Relaxed surfaces of CaFe2O4 (Pnma)

Miller indices refer to the conventional cell with roughly a = 9.2 Å, b = 3.0 Å, c = 10.7 Å. A slab's termination, or an adsorbate's site, needn't be the most stable one. Unless it was free, the lattice is the bulk crystal's, which may come from another functional.

A (101) slab (8 Ca, 16 Fe and 32 O atoms), relaxed in r2SCAN:
56
Lattice="3.0093 0 0 0 14.0985 0 0 0 29.5869" pbc="T T F"
O 0.752 1.16 7.768
O 0.752 11.819 8.009
Fe 2.257 2.366 8.268
Ca 2.257 13.494 8.404
O 0.752 3.618 8.691
Fe 0.752 10.602 9.258
O 0.752 8.7 9.449
Fe 2.257 7.535 10.016
O 2.257 1.846 10.115
Ca 2.257 4.314 10.393
O 0.752 6.197 10.376
O 0.752 13.477 10.366
O 2.257 10.927 10.531
Fe 0.752 1.287 11.19
Fe 2.257 12.746 11.533
O 2.257 7.941 11.889
Ca 0.752 9.762 12.057
O 0.752 3.045 12.201
O 2.257 0.465 12.38
Fe 0.752 6.632 12.573
O 0.752 12.178 12.737
O 2.257 5.405 12.842
Fe 2.257 3.472 13.481
O 2.257 10.13 13.731
Ca 0.752 0.24 14.141
O 0.752 7.447 14.373
Fe 0.752 11.395 14.51
O 2.257 1.929 14.777
O 0.752 4.084 14.81
Fe 2.257 8.717 15.076
O 2.257 12.665 15.213
Ca 2.257 5.773 15.446
O 0.752 9.982 15.856
Fe 0.752 2.541 16.106
O 0.752 0.608 16.745
O 2.257 7.934 16.849
Fe 2.257 13.48 17.014
O 0.752 5.548 17.207
O 2.257 2.968 17.386
Ca 2.257 10.349 17.53
O 0.752 12.17 17.698
Fe 0.752 7.365 18.054
Fe 2.257 4.726 18.397
O 0.752 9.185 19.056
Ca 0.752 1.699 19.194
O 2.257 6.635 19.221
O 2.257 13.915 19.211
O 0.752 4.167 19.472
Fe 0.752 12.577 19.571
O 2.257 11.411 20.138
Fe 2.257 9.509 20.328
O 2.257 2.395 20.896
Ca 0.752 6.618 21.183
Fe 0.752 3.647 21.319
O 2.257 8.293 21.578
O 2.257 4.853 21.819

A (101) slab with H added as an adsorbate (16 Ca, 32 Fe, 1 H and 64 O atoms, net moment 0.1 μB), relaxed in r2SCAN with the first 56 atoms held:
113
Lattice="6.0186 0 0 0 14.0985 0 0 0 29.5869" pbc="T T F"
O 0.752 1.16 6.518
O 3.762 1.16 6.518
O 0.752 11.819 6.759
O 3.762 11.819 6.759
Fe 2.257 2.366 7.018
Fe 5.266 2.366 7.018
Ca 2.257 13.494 7.154
Ca 5.266 13.494 7.154
O 0.752 3.618 7.441
O 3.762 3.618 7.441
Fe 0.752 10.602 8.008
Fe 3.762 10.602 8.008
O 0.752 8.7 8.199
O 3.762 8.7 8.199
Fe 2.257 7.535 8.766
Fe 5.266 7.535 8.766
O 2.257 1.846 8.865
O 5.266 1.846 8.865
Ca 2.257 4.314 9.143
Ca 5.266 4.314 9.143
O 0.752 6.197 9.126
O 3.762 6.197 9.126
O 0.752 13.477 9.116
O 3.762 13.477 9.116
O 2.257 10.927 9.281
O 5.266 10.927 9.281
Fe 0.752 1.287 9.94
Fe 3.762 1.287 9.94
Fe 2.257 12.746 10.283
Fe 5.266 12.746 10.283
O 2.257 7.941 10.639
O 5.266 7.941 10.639
Ca 0.752 9.762 10.807
Ca 3.762 9.762 10.807
O 0.752 3.045 10.951
O 3.762 3.045 10.951
O 2.257 0.465 11.13
O 5.266 0.465 11.13
Fe 0.752 6.632 11.323
Fe 3.762 6.632 11.323
O 0.752 12.178 11.487
O 3.762 12.178 11.487
O 2.257 5.405 11.592
O 5.266 5.405 11.592
Fe 2.257 3.472 12.231
Fe 5.266 3.472 12.231
O 2.257 10.13 12.481
O 5.266 10.13 12.481
Ca 0.752 0.24 12.891
Ca 3.762 0.24 12.891
O 0.752 7.447 13.123
O 3.762 7.447 13.123
Fe 0.752 11.395 13.26
Fe 3.762 11.395 13.26
O 2.257 1.929 13.527
O 5.266 1.929 13.527
O 0.753 4.087 13.569
O 3.762 4.087 13.569
Fe 2.257 8.719 13.818
Fe 5.266 8.719 13.819
O 2.257 12.663 13.954
O 5.266 12.661 13.964
Ca 2.257 5.772 14.181
Ca 5.266 5.772 14.182
O 0.753 9.971 14.608
O 3.761 9.971 14.608
Fe 0.752 2.53 14.848
Fe 3.761 2.529 14.848
O 0.757 0.614 15.497
O 3.757 0.614 15.497
O 2.257 7.915 15.593
O 5.266 7.917 15.592
Fe 2.257 13.458 15.755
Fe 5.266 13.473 15.773
O 0.753 5.529 15.967
O 3.761 5.529 15.967
O 2.257 2.957 16.184
O 5.266 2.958 16.187
Ca 2.257 10.351 16.284
Ca 5.266 10.362 16.277
O 0.761 12.164 16.443
O 3.753 12.164 16.443
Fe 0.753 7.372 16.782
Fe 3.76 7.371 16.784
Fe 2.257 4.72 17.133
Fe 5.266 4.719 17.138
O 0.751 9.161 17.805
O 3.761 9.161 17.805
Ca 0.758 1.661 17.858
Ca 3.753 1.661 17.856
O 5.266 13.924 17.923
O 2.256 6.622 17.973
O 5.266 6.63 17.962
O 2.256 13.936 17.979
O 0.761 4.219 18.283
O 3.753 4.219 18.284
Fe 0.755 12.58 18.321
Fe 3.757 12.58 18.321
O 2.256 11.389 18.891
O 5.266 11.399 18.887
Fe 2.256 9.505 19.083
Fe 5.265 9.517 19.073
O 5.269 2.301 19.586
O 2.26 2.459 19.721
Ca 0.726 6.643 19.848
Ca 3.782 6.64 19.848
Fe 0.673 3.562 20.042
Fe 3.848 3.557 20.04
O 2.254 8.258 20.317
O 5.262 8.281 20.32
O 5.265 4.795 20.636
O 2.252 4.989 20.804
H 2.261 5.019 21.767

A (101) slab with H added as an adsorbate (16 Ca, 32 Fe, 1 H and 64 O atoms), relaxed in r2SCAN with the first 56 atoms held:
113
Lattice="6.0186 0 0 0 14.0985 0 0 0 29.5869" pbc="T T F"
O 0.752 1.16 6.518
O 3.762 1.16 6.518
O 0.752 11.819 6.759
O 3.762 11.819 6.759
Fe 2.257 2.366 7.018
Fe 5.266 2.366 7.018
Ca 2.257 13.494 7.154
Ca 5.266 13.494 7.154
O 0.752 3.618 7.441
O 3.762 3.618 7.441
Fe 0.752 10.602 8.008
Fe 3.762 10.602 8.008
O 0.752 8.7 8.199
O 3.762 8.7 8.199
Fe 2.257 7.535 8.766
Fe 5.266 7.535 8.766
O 2.257 1.846 8.865
O 5.266 1.846 8.865
Ca 2.257 4.314 9.143
Ca 5.266 4.314 9.143
O 0.752 6.197 9.126
O 3.762 6.197 9.126
O 0.752 13.477 9.116
O 3.762 13.477 9.116
O 2.257 10.927 9.281
O 5.266 10.927 9.281
Fe 0.752 1.287 9.94
Fe 3.762 1.287 9.94
Fe 2.257 12.746 10.283
Fe 5.266 12.746 10.283
O 2.257 7.941 10.639
O 5.266 7.941 10.639
Ca 0.752 9.762 10.807
Ca 3.762 9.762 10.807
O 0.752 3.045 10.951
O 3.762 3.045 10.951
O 2.257 0.465 11.13
O 5.266 0.465 11.13
Fe 0.752 6.632 11.323
Fe 3.762 6.632 11.323
O 0.752 12.178 11.487
O 3.762 12.178 11.487
O 2.257 5.405 11.592
O 5.266 5.405 11.592
Fe 2.257 3.472 12.231
Fe 5.266 3.472 12.231
O 2.257 10.13 12.481
O 5.266 10.13 12.481
Ca 0.752 0.24 12.891
Ca 3.762 0.24 12.891
O 0.752 7.447 13.123
O 3.762 7.447 13.123
Fe 0.752 11.395 13.26
Fe 3.762 11.395 13.26
O 2.257 1.929 13.527
O 5.266 1.929 13.527
O 0.752 4.09 13.567
O 3.762 4.09 13.567
Fe 2.257 8.718 13.826
Fe 5.266 8.718 13.826
O 2.257 12.664 13.957
O 5.266 12.663 13.96
Ca 2.257 5.773 14.193
Ca 5.266 5.773 14.193
O 0.752 9.974 14.611
O 3.762 9.974 14.611
Fe 0.754 2.532 14.842
Fe 3.76 2.532 14.842
O 0.754 0.619 15.495
O 3.76 0.619 15.495
O 2.257 7.916 15.605
O 5.266 7.918 15.606
Fe 2.257 13.468 15.758
Fe 5.266 13.472 15.762
O 0.751 5.529 15.98
O 3.763 5.529 15.98
O 2.257 2.956 16.164
O 5.266 2.954 16.167
Ca 2.257 10.358 16.282
Ca 5.266 10.362 16.282
O 0.756 12.174 16.446
O 3.758 12.174 16.446
Fe 0.752 7.368 16.809
Fe 3.762 7.368 16.809
Fe 2.257 4.717 17.145
Fe 5.267 4.717 17.147
Ca 0.731 1.698 17.84
Ca 3.784 1.698 17.841
O 0.753 9.175 17.813
O 3.762 9.175 17.813
O 2.257 6.622 17.989
O 5.266 6.613 17.986
O 2.257 13.963 17.983
O 5.267 13.959 17.95
O 0.766 4.111 18.246
O 3.748 4.111 18.246
Fe 0.753 12.603 18.317
Fe 3.761 12.603 18.317
O 2.257 11.422 18.895
O 5.266 11.424 18.89
Fe 2.257 9.541 19.083
Fe 5.266 9.542 19.08
O 2.257 2.216 19.699
O 5.267 2.408 19.739
Ca 0.759 6.688 19.93
Ca 3.755 6.688 19.93
Fe 0.673 3.729 20.092
Fe 3.841 3.729 20.092
H 2.258 1.452 20.285
O 2.257 8.331 20.349
O 5.266 8.324 20.337
O 2.257 4.801 20.573
O 5.266 4.969 20.594

A (101) slab (16 Ca, 32 Fe and 64 O atoms), relaxed in r2SCAN with the first 56 atoms held:
112
Lattice="6.0186 0 0 0 14.0985 0 0 0 29.5869" pbc="T T F"
O 0.752 1.16 6.518
O 3.762 1.16 6.518
O 0.752 11.819 6.759
O 3.762 11.819 6.759
Fe 2.257 2.366 7.018
Fe 5.266 2.366 7.018
Ca 2.257 13.494 7.154
Ca 5.266 13.494 7.154
O 0.752 3.618 7.441
O 3.762 3.618 7.441
Fe 0.752 10.602 8.008
Fe 3.762 10.602 8.008
O 0.752 8.7 8.199
O 3.762 8.7 8.199
Fe 2.257 7.535 8.766
Fe 5.266 7.535 8.766
O 2.257 1.846 8.865
O 5.266 1.846 8.865
Ca 2.257 4.314 9.143
Ca 5.266 4.314 9.143
O 0.752 6.197 9.126
O 3.762 6.197 9.126
O 0.752 13.477 9.116
O 3.762 13.477 9.116
O 2.257 10.927 9.281
O 5.266 10.927 9.281
Fe 0.752 1.287 9.94
Fe 3.762 1.287 9.94
Fe 2.257 12.746 10.283
Fe 5.266 12.746 10.283
O 2.257 7.941 10.639
O 5.266 7.941 10.639
Ca 0.752 9.762 10.807
Ca 3.762 9.762 10.807
O 0.752 3.045 10.951
O 3.762 3.045 10.951
O 2.257 0.465 11.13
O 5.266 0.465 11.13
Fe 0.752 6.632 11.323
Fe 3.762 6.632 11.323
O 0.752 12.178 11.487
O 3.762 12.178 11.487
O 2.257 5.405 11.592
O 5.266 5.405 11.592
Fe 2.257 3.472 12.231
Fe 5.266 3.472 12.231
O 2.257 10.13 12.481
O 5.266 10.13 12.481
Ca 0.752 0.24 12.891
Ca 3.762 0.24 12.891
O 0.752 7.447 13.123
O 3.762 7.447 13.123
Fe 0.752 11.395 13.26
Fe 3.762 11.395 13.26
O 2.257 1.929 13.527
O 5.266 1.929 13.527
O 0.752 4.085 13.559
O 3.762 4.085 13.559
Fe 2.257 8.717 13.826
Fe 5.266 8.717 13.826
O 2.257 12.666 13.963
O 5.266 12.666 13.963
Ca 2.257 5.774 14.193
Ca 5.266 5.774 14.193
O 0.753 9.982 14.605
O 3.762 9.982 14.605
Fe 0.752 2.541 14.855
Fe 3.761 2.541 14.855
O 0.752 0.61 15.495
O 3.762 0.61 15.495
O 2.257 7.934 15.598
O 5.266 7.934 15.597
Fe 2.257 13.481 15.762
Fe 5.266 13.48 15.763
O 0.753 5.549 15.955
O 3.762 5.549 15.955
O 2.257 2.97 16.134
O 5.266 2.97 16.134
Ca 2.257 10.353 16.278
Ca 5.266 10.351 16.277
O 0.753 12.17 16.446
O 3.762 12.17 16.446
Fe 0.752 7.367 16.801
Fe 3.762 7.367 16.801
Fe 2.257 4.729 17.145
Fe 5.267 4.728 17.143
O 0.752 9.186 17.803
O 3.762 9.186 17.803
Ca 0.753 1.697 17.938
Ca 3.762 1.697 17.939
O 2.257 6.637 17.969
O 5.266 6.637 17.968
O 2.257 13.917 17.957
O 5.267 13.917 17.957
O 0.752 4.169 18.219
O 3.762 4.17 18.219
Fe 0.752 12.576 18.318
Fe 3.762 12.576 18.318
O 2.257 11.411 18.882
O 5.266 11.413 18.887
Fe 2.257 9.51 19.075
Fe 5.266 9.511 19.074
O 2.257 2.398 19.643
O 5.267 2.396 19.641
Ca 0.752 6.623 19.93
Ca 3.762 6.623 19.93
Fe 0.752 3.65 20.066
Fe 3.762 3.65 20.066
O 2.257 8.295 20.326
O 5.266 8.295 20.326
O 2.257 4.856 20.566
O 5.266 4.855 20.567
